Relaxed structures: amorphous Sb40Se32S28

A learned potential made each cell by melting and quenching, and DFT then relaxed it at 0 K.

A cell of the glass, with its volume free (28 S, 40 Sb and 32 Se atoms), relaxed in r2SCAN+rVV10:
100
Lattice="14.2456 0 0 0 14.2456 0 0 0 14.2456" pbc="T T T"
S 1.984 1.502 0.175
Sb 7.553 2.231 0.16
Sb 2.526 9.035 0.238
Se 9.812 10.322 0.407
Sb 14.065 2.624 0.589
S 9.849 3.04 0.697
Se 3.534 11.352 0.743
Sb 5.543 5.881 1.008
S 12.994 0.57 1.511
S 4.266 3.831 1.614
Se 5.018 14.073 2.186
S 7.421 5.397 2.445
Se 0.886 9.486 2.442
Sb 1.846 5.434 2.588
S 10.354 6.682 2.619
S 13.612 6.051 2.76
Sb 8.143 7.772 2.786
Se 9.545 13.531 2.79
Se 4.476 7.647 2.898
Sb 11.306 11.62 2.936
Se 0.873 3.008 3.068
Sb 2.782 11.053 3.238
S 1.406 13.117 3.302
Se 6.466 10.819 3.47
S 11.432 3.207 3.661
Sb 3.097 0.548 3.84
Sb 11.957 8.155 3.904
Sb 6.552 13.316 4.167
Se 7.942 2.144 4.38
Se 10.018 9.937 4.448
Sb 13.297 4.448 4.64
Se 4.261 4.151 4.9
Sb 9.504 4.182 4.914
S 12.383 12.764 4.85
Sb 10.583 0.251 5.101
S 7.582 7.57 5.196
Sb 4.507 6.773 5.359
S 1.945 6.844 5.533
S 0.246 1.321 5.612
Se 4.282 13.219 5.661
Sb 7.228 9.946 5.821
Se 11.471 6.516 5.883
Sb 1.628 9.183 6.249
Sb 6.028 2.762 6.251
S 13.391 9.521 6.281
S 4.735 9.667 6.351
Se 8.935 13.086 6.576
S 10.549 3.194 7.006
S 7.256 4.752 7.01
Sb 1.976 2.426 7.058
Sb 0.138 13.611 7.096
Sb 10.971 11.955 7.802
S 12.147 0.034 7.868
S 0.644 4.361 7.857
Sb 12.447 7.942 7.95
Se 10.137 8.947 8.347
Sb 4.652 13.791 8.469
Sb 8.83 3.72 8.632
S 2.943 11.996 8.641
Se 6.515 12.061 8.617
S 7.694 1.509 8.703
Se 2.033 8.569 8.742
S 1.351 0.796 8.842
Sb 4.611 10.036 8.814
Sb 3.689 5.938 8.854
Se 4.286 3.265 8.962
Se 6.007 7.17 9.212
Sb 13.451 3.053 9.393
Se 13.618 11.201 9.521
S 12.001 5.059 10.02
S 10.323 12.535 10.15
Sb 6.281 2.553 10.543
Sb 12.612 13.341 10.647
Sb 1.638 10.94 10.838
Sb 9.487 7.625 10.962
Se 7.833 9.676 11.185
Se 5.064 0.362 11.357
Se 0.693 3.592 11.438
Se 3.181 6.246 11.37
Se 11.737 8.616 11.645
Sb 7.421 13.301 11.593
Sb 13.616 5.891 11.723
Sb 5.462 7.542 11.768
Se 1.599 13.284 12.028
Se 4.412 9.851 12.187
S 8.464 1.245 12.266
S 12.09 1.839 12.477
Sb 10.521 3.819 12.667
Se 0.355 9.804 13.136
Se 12.195 12.322 13.124
Se 6.718 4.309 13.192
S 9.124 6.946 13.498
Sb 3.254 3.482 13.593
S 12.259 5.24 13.696
Sb 7.402 9.863 13.786
Se 6.993 12.455 13.983
Sb 0.448 12.282 14.145
Sb 11.06 0.386 14.23
Se 1.535 5.398 14.206
Sb 11.157 8.08 14.226

A cell of the glass, with its volume free (28 S, 40 Sb and 32 Se atoms), relaxed in r2SCAN+rVV10:
100
Lattice="14.3277 0 0 0 14.3277 0 0 0 14.3277" pbc="T T T"
Sb 2.202 13.175 0.032
S 8.04 11.287 0.242
Sb 9.608 13.766 0.619
Se 8.256 7.797 0.739
Sb 13.282 10.856 0.78
S 10.78 1.607 1.109
S 5.069 9.191 1.121
Sb 2.23 9.147 1.191
Se 3.81 0.309 1.428
Se 5.919 4.83 1.445
S 14.309 0.253 1.536
Sb 9.44 10.119 1.941
Se 7.362 14.208 1.93
S 14.183 8.939 2.032
S 11.735 6.715 2.347
S 10.743 12.455 2.339
S 13.177 3.516 2.477
Sb 4.714 12.396 2.475
Se 2.246 11.4 2.553
Sb 7.73 2.308 2.706
Sb 6.492 8.126 2.749
Sb 1.005 5.938 2.786
Sb 12.497 1.182 2.874
Sb 10.979 4.534 2.99
S 2.953 7.456 2.95
S 2.418 3.891 3.179
Sb 4.654 4.719 3.741
Se 7.393 10.358 3.752
S 5.714 2.469 4.151
Sb 2.958 0.826 4.539
Se 9.311 1.606 4.697
Sb 12.253 7.282 4.813
S 4.692 13.376 4.786
Sb 9.328 12.85 4.985
S 0.325 6.558 5.075
S 13.92 10.405 5.161
Se 11.532 4.849 5.543
S 8.778 7.294 5.571
S 3.236 10.408 5.677
Se 10.297 10.376 5.658
Se 11.674 13.683 5.929
Se 1.079 13.837 5.93
Sb 5.374 7.595 6.445
Sb 8.553 5.045 6.578
Se 3.83 1.993 6.713
Sb 1.265 9.321 6.72
Sb 12.428 11.286 6.86
Sb 7.869 1.525 6.955
Se 0.115 3.11 7.035
Sb 3.011 12.36 7.107
Se 7.815 13.277 7.207
Se 6.021 5.282 7.375
Sb 1.913 4.965 7.48
S 12.183 7.841 7.658
S 6.817 9.16 7.672
Sb 9.614 8.283 7.753
Sb 1.725 1.402 8.148
S 10.026 1.905 8.088
S 3.71 7.79 8.294
S 1.201 11.127 8.436
S 9.424 5.9 8.687
Sb 10.543 13.901 8.668
Sb 12.548 5.679 8.86
S 0.602 6.533 8.926
Se 12.973 0.372 9.313
Se 2.983 3.586 9.475
Se 5.01 11.389 9.514
Se 5.496 0.763 9.68
Sb 5.435 8.822 9.744
Se 11.947 10.916 10.349
Se 8.02 3.512 10.665
Sb 13.69 12.807 10.944
Sb 2.954 11.437 11.115
S 14.297 3.773 11.235
Se 11.8 6.704 11.165
Se 9.25 14.225 11.158
Se 8.745 9.297 11.336
Sb 5.484 2.77 11.384
S 11.44 2.806 11.489
Sb 1.92 5.223 11.502
Se 3.001 8.871 11.586
Sb 6.693 13.712 11.566
Sb 0.302 8.641 11.747
Sb 8.423 5.872 11.853
Se 5.846 6.487 12.297
Se 1.64 0.658 12.429
Sb 10.271 11.121 12.354
Sb 9.376 2.358 12.69
Sb 12.526 4.706 12.723
S 12.452 13.547 12.98
S 6.222 1.256 13.163
S 0.559 10.678 13.206
Se 4.338 12.076 13.227
Sb 6.822 9.337 13.418
Se 3.079 3.815 13.457
Se 0.576 6.778 13.486
Sb 13.741 1.253 13.62
Se 9.332 4.762 13.983
Se 11.455 9.35 13.988
Sb 4.158 6.024 14.312

A cell of the glass, with its volume free (28 S, 40 Sb and 32 Se atoms), relaxed in r2SCAN+rVV10:
100
Lattice="14.2747 0 0 0 14.2747 0 0 0 14.2747" pbc="T T T"
Se 4.233 9.886 0.009
Sb 1.666 3.91 0.192
Se 5.635 6.308 0.238
Sb 12.099 9.206 0.313
Se 0.11 11.937 0.28
S 0.017 8.081 0.372
Sb 3.322 7.508 0.532
S 11.53 14.169 0.529
Sb 7.336 11.684 1.088
S 3.518 13.368 1.226
Se 0.164 2.043 1.262
S 5.217 2.858 1.297
S 10.895 3.523 1.535
Sb 8.451 3.003 1.685
Sb 2.73 11.163 1.845
S 9.145 10.319 2.044
S 7.994 13.678 2.422
Sb 5.246 5.016 2.51
S 13.48 5.419 2.648
Sb 8.364 7.916 2.633
Sb 11.045 5.615 2.838
Sb 0.03 7.73 2.805
Se 12.046 9.068 2.932
Sb 11.567 13.18 2.991
S 5.998 8.266 3.281
Se 7.693 4.879 3.435
Se 14.02 13.971 3.509
Sb 5.82 13.989 3.696
S 4.374 11.134 3.776
S 10.488 0.82 4.083
Se 1.703 3.634 4.182
Sb 2.86 1.466 4.308
Sb 12.425 2.351 4.357
Se 0.779 10.608 4.517
Se 5.437 2.168 4.588
Se 10.701 4.269 5.05
Se 8.99 8.025 5.175
Se 3.264 7.821 5.334
Sb 7.981 10.859 5.512
Sb 6.301 7.487 5.616
S 11.81 11.823 5.606
Sb 3.122 10.435 5.762
Sb 14.106 12.715 5.832
Se 6.985 13.401 5.927
Se 0.023 6.258 6.318
Sb 12.895 8.483 6.349
S 12.859 1.515 6.69
Se 2.317 0.969 6.9
Se 6.065 9.772 6.862
Sb 0.66 2.99 7.131
Sb 10.307 13.279 7.071
S 3.06 4.751 7.387
Sb 2.147 7.083 7.63
S 9.184 11.146 7.631
Sb 5.36 0.533 7.896
S 6.114 3.52 7.943
Se 0.213 9.879 7.856
Se 9.916 2.407 7.989
Sb 11.243 5.225 8.014
Se 8.728 5.71 8.236
S 11.383 7.853 8.192
S 4.248 12.585 8.629
Se 5.292 7.088 8.91
Se 11.701 13.16 9.226
Se 7.544 0.309 9.406
Sb 4.489 4.667 9.406
Sb 8.082 3.453 9.51
S 0.616 2.604 9.645
Sb 11.717 1.449 9.796
Sb 8.303 8.725 9.774
Sb 12.713 9.789 9.821
Sb 2.435 13.753 9.872
S 2.98 9.655 10.114
S 4.269 1.196 10.241
Sb 0.054 4.897 10.439
Se 11.725 4.856 10.582
S 6.53 10.251 10.593
S 0.068 11.512 10.84
S 13.79 8.106 11.228
Sb 4.885 8.481 11.173
Sb 5.789 13.613 11.151
S 7.921 6.922 11.483
Se 10.034 9.846 11.451
Se 9.931 1.634 11.775
S 13.711 0.433 11.978
S 3.035 12.747 12.048
Sb 1.44 9.483 12.057
Se 2.542 6.83 12.458
Sb 12.774 12.493 12.637
Se 2.824 2.4 12.784
Se 13.869 4.606 12.992
Sb 5.659 3.408 13.196
Sb 8.686 8.453 13.223
Se 6.228 0.785 13.327
S 8.637 12.374 13.365
Sb 12.549 2.027 13.682
Se 8.16 4.255 13.753
Sb 1.762 14.101 13.812
Sb 9.024 0.458 13.945
Se 10.75 7.047 13.991

A cell of the glass, with its volume free (28 S, 40 Sb and 32 Se atoms), relaxed in r2SCAN+rVV10:
100
Lattice="14.3158 0 0 0 14.3158 0 0 0 14.3158" pbc="T T T"
Se 13.593 4.274 0.333
Sb 9.431 6.469 0.579
S 6.041 1.35 0.728
Sb 8.133 10.068 0.736
S 1.466 1.077 0.816
S 1.162 8.414 1.067
Sb 13.857 13.779 1.133
Sb 13.644 10.023 1.211
Sb 11.474 3.036 1.295
Sb 6.473 3.767 1.361
Sb 8.325 13.931 1.526
Sb 2.449 3.999 1.719
S 10.698 13.054 1.9
S 6.166 9.215 2.082
Sb 3.36 10.234 2.201
Se 3.706 6.235 2.309
Se 10.011 9.251 2.388
Se 4.465 12.678 2.4
S 11.38 5.14 2.608
Se 7.809 6.414 2.66
S 1.064 11.413 2.842
Se 8.807 1.75 3.057
S 12.724 1.744 3.081
S 4.025 2.641 3.166
S 1.082 4.312 3.793
Sb 10.312 11.468 3.754
S 7.935 11.987 3.932
Sb 9.429 4.951 4.135
Se 1.004 0.051 4.154
Sb 10.829 0.736 4.395
Sb 7.024 9.591 4.361
Sb 13.661 7.096 4.458
Se 1.771 8.173 4.653
Sb 3.462 0.198 5.05
Sb 3.383 4.215 4.993
S 5.012 10.857 5.076
Se 12.697 9.447 5.207
Sb 0.755 10.497 5.159
Sb 0.05 2.092 5.404
S 10.367 6.846 5.426
S 5.264 7.501 5.354
Se 6.425 4.26 5.723
Se 10.806 2.807 6.051
Se 6.288 0.728 6.254
Se 2.64 2.257 6.649
Se 13.94 5.855 6.718
Sb 4.086 9.228 6.71
Se 13.207 0.05 6.8
Se 9.708 13.348 7.025
Se 3.337 12.815 7.127
Sb 7.145 12.837 7.285
Sb 11.354 5.702 7.45
Sb 5.829 6.229 7.466
Sb 7.707 2.878 7.583
S 3.334 6.108 7.68
Sb 11.42 1.367 8.232
Se 6.153 9.388 8.332
S 8.575 5.227 8.495
S 11.446 7.928 8.556
Sb 11.326 11.778 8.573
Sb 1.168 12.552 8.556
Sb 13.865 8.292 8.703
Sb 4.777 0.949 9.037
S 5.936 3.168 9.322
Se 12.952 3.319 9.259
S 0.885 0.444 9.537
S 9.442 10.677 9.687
Se 6.729 13.653 9.732
Sb 2.991 6.016 10.195
S 2.821 8.513 10.252
S 11.587 13.41 10.44
Se 0.109 6.503 10.513
Se 13.257 10.23 10.504
Se 9.375 2.223 10.587
Se 2.735 11.871 10.57
Sb 5.177 9.098 10.75
Sb 8.246 4.619 10.863
Se 5.647 6.595 11.005
Se 3.921 1.436 11.546
Sb 11.59 3.299 11.481
Sb 9.491 12.529 11.489
Se 10.6 5.688 11.577
Sb 11.156 9.144 11.658
Sb 1.932 14.077 11.669
Sb 6.849 0.939 12.74
Sb 0.871 8.247 12.779
S 2.134 6.069 13.116
S 10.637 11.076 13.133
Se 6.295 12.712 13.137
Sb 0.274 2.258 13.318
Se 9.342 0.518 13.607
S 12.705 0.74 13.623
S 8 8.108 13.574
Se 12.638 8.082 13.691
Se 0.009 11.821 13.742
S 4.901 4.284 13.804
Se 8.593 4.086 14.103
Sb 4.35 6.669 14.122
S 3.496 10.52 14.059
Sb 3.931 12.93 14.199

A cell of the glass, with its volume free (28 S, 40 Sb and 32 Se atoms), relaxed in r2SCAN+rVV10:
100
Lattice="14.2282 0 0 0 14.2282 0 0 0 14.2282" pbc="T T T"
S 6.687 11.543 0.14
Sb 4.435 2.298 0.156
S 12.365 5.166 0.215
Sb 8.144 0.725 0.313
S 9.69 9.579 0.414
S 6.384 7.858 0.511
Sb 7.057 5.456 0.578
Sb 0.151 3.743 0.726
Sb 4.289 11.943 0.653
Sb 12.149 0.878 1.146
Se 2.272 1.185 1.137
Sb 0.788 8.762 1.199
Sb 10.998 11.463 1.272
Se 4.016 4.583 1.376
Se 9.927 2.274 1.493
Se 6.06 1.236 1.91
Sb 11.585 6.711 1.974
Sb 7.478 10.078 1.973
S 13.372 2.415 2.589
S 13.806 7.347 2.838
Se 8.972 12.391 2.84
Se 0.579 11.495 2.875
S 5.129 10.329 3.128
Se 7.911 6.321 3.155
Sb 3.62 3.213 3.633
Sb 4.925 7.902 3.593
Se 11.444 4.952 3.921
S 11.54 9.797 3.9
S 11.886 13.986 3.899
Se 2.38 8.307 4.006
Sb 7.478 4 4.176
Se 1.401 4.389 4.182
Sb 0.11 13.68 4.243
Sb 13.896 9.93 4.824
Sb 10.19 11.467 5.086
Sb 3.843 13.527 5.069
Se 5.129 4.594 5.265
S 8.595 9.596 5.3
Sb 11.401 1.698 5.542
Sb 9.936 6.404 5.478
Sb 2.148 6.333 5.744
S 5.647 8.191 5.945
Sb 6.378 10.529 5.884
Se 2.371 1.183 5.992
Se 5.953 0.321 6.144
Se 13.842 6.4 6.233
S 8.627 4.479 6.296
Se 13.825 12.169 6.281
S 9.731 0.365 6.596
S 3.526 11.724 6.833
S 13.184 1.384 7.269
Sb 4.448 2.091 7.498
S 1.652 8.927 7.576
Se 11.072 6.358 7.946
Se 12.395 9.756 7.896
S 2.083 4.121 8.312
S 6.775 10.456 8.365
Sb 13.894 7.656 8.481
Sb 11.967 13.755 8.493
Se 6.234 6.26 8.706
Sb 1.566 11.113 8.724
Sb 11.116 3.828 8.79
Sb 5.139 12.413 8.763
Sb 10.027 9.293 8.92
Sb 8.393 0.024 9.086
Se 6.967 2.345 9.074
Sb 4.752 8.465 9.098
Se 3.494 0.642 9.512
Se 10.005 11.764 9.846
Sb 0.675 2.793 9.863
Sb 3.758 4.716 10.173
S 3.618 11.053 10.179
Se 14.056 13.578 10.242
Se 10.552 0.979 10.261
S 13.006 4.383 10.256
S 9.394 4.46 10.455
Se 2.824 7.099 10.505
Sb 7.466 6.599 10.992
Sb 5.547 1.392 11.075
Se 0.825 9.819 11.204
Se 6.952 13.415 11.219
Se 10.634 8.641 11.378
Se 6.047 9.031 11.382
Se 1.964 3.773 11.934
Sb 13.262 11.696 11.891
S 5.829 5.311 12.323
Sb 13.754 7.689 12.296
Sb 9.158 10.706 12.268
Sb 10.018 3.66 12.752
S 7.74 2.55 12.922
S 4.013 13.401 12.854
Sb 1.702 0.217 12.954
Sb 4.398 7.804 13.092
Se 13.315 2.059 13.249
Se 10.494 12.797 13.275
Se 9.293 6.047 13.611
S 1.348 6.955 13.798
S 0.393 12.547 13.818
S 3.302 9.919 13.912
S 12.929 9.203 14.05

A cell of the glass, with its volume free (28 S, 40 Sb and 32 Se atoms), relaxed in r2SCAN+rVV10:
100
Lattice="14.3282 0 0 0 14.3282 0 0 0 14.3282" pbc="T T T"
S 10.335 6.181 0.078
S 5.283 0.838 0.298
Se 13.96 1.824 0.448
Sb 5.202 4.061 0.406
Se 11.908 13.22 0.374
Se 0.608 5.583 0.545
Se 5.496 6.647 0.698
Sb 10.325 8.542 0.941
Sb 13.912 11.193 0.946
S 8.674 0.703 1.049
Sb 8.91 3.145 1.145
Se 5.337 10.37 1.265
Sb 12.918 4.107 1.387
Se 1.529 9.156 1.422
Sb 7.03 12.358 1.661
Se 2.222 13.318 1.714
Sb 13.911 7.702 1.962
S 9.119 11.042 2.076
S 2.838 2.581 2.488
Se 6.705 3.784 2.472
Sb 10.948 12.599 2.683
Sb 1.028 0.964 2.777
S 8.027 7.714 2.778
Sb 5.731 8.576 3.065
S 12.534 10.742 3.102
Se 10.38 2.964 3.338
Sb 1.868 4.754 3.394
S 13.896 3.866 3.644
Se 10.99 6.81 4.083
Sb 6.396 0.8 4.31
S 1.527 10.985 4.412
Se 0.426 7.401 4.563
Sb 9.007 9.078 4.644
Sb 9.141 4.94 4.731
Se 8.405 13.566 4.742
S 6.614 10.209 4.889
Sb 3.421 12.529 4.956
Sb 14.083 12.987 5.002
Se 3.633 8.126 5.28
S 7.274 2.687 5.639
S 1.829 14.301 5.61
Se 2.141 3.822 5.832
Sb 12.837 6.123 5.812
Se 12.651 0.82 6.128
Sb 9.476 1.572 6.225
S 5.263 0.018 6.41
Se 8.124 7.493 6.541
Sb 1.878 9.72 6.626
S 9.794 11.279 6.83
Sb 5.753 8.648 6.861
Se 10.104 4.191 7.013
Se 13.492 11.481 6.974
Sb 2.715 6.009 7.145
S 5.282 5.859 7.227
S 3.579 11.404 7.2
Sb 4.528 2.206 7.324
S 12.388 8.051 7.348
Sb 7.747 12.642 7.432
Sb 13.942 1.795 8.197
S 8.737 0.389 8.316
Sb 11.931 13.101 8.381
S 0.031 5.296 8.55
S 3.065 0.863 8.81
Sb 9.684 9.841 8.864
S 3.058 4.407 9.198
Se 2.909 8.344 9.193
Se 6.286 2.767 9.3
Sb 12.456 6.606 9.337
S 11.852 2.458 9.413
S 13.989 14.028 9.524
Sb 5.372 5.234 9.682
S 11.814 10.89 9.787
Se 7.929 11.335 9.925
Sb 4.424 10.053 10.444
Sb 0.48 10.255 10.478
Sb 1.506 5.789 10.727
Se 9.013 6.044 10.663
Sb 4.053 1.626 10.912
Sb 9.135 3.525 11.11
Se 10.381 13.924 11.238
Se 13.583 8.023 11.255
S 5.24 13.855 11.311
Sb 12.351 1.267 11.532
Se 0.35 3.552 11.539
S 5.611 8.438 11.874
Se 2.495 10.539 12.161
Se 13.876 12.038 12.257
Se 1.975 0.477 12.418
S 3.586 5.301 12.361
Sb 11.266 11.698 12.357
Se 6.916 3.572 12.739
Se 10.996 3.217 12.848
Sb 8.264 6.656 13.144
Sb 7.339 0.459 13.202
Sb 3.766 7.578 13.293
Se 8.807 9.19 13.259
Sb 1.755 2.923 13.61
S 7.266 12.325 13.572
Sb 3.926 13.404 13.562
Se 12.55 9.268 14.006
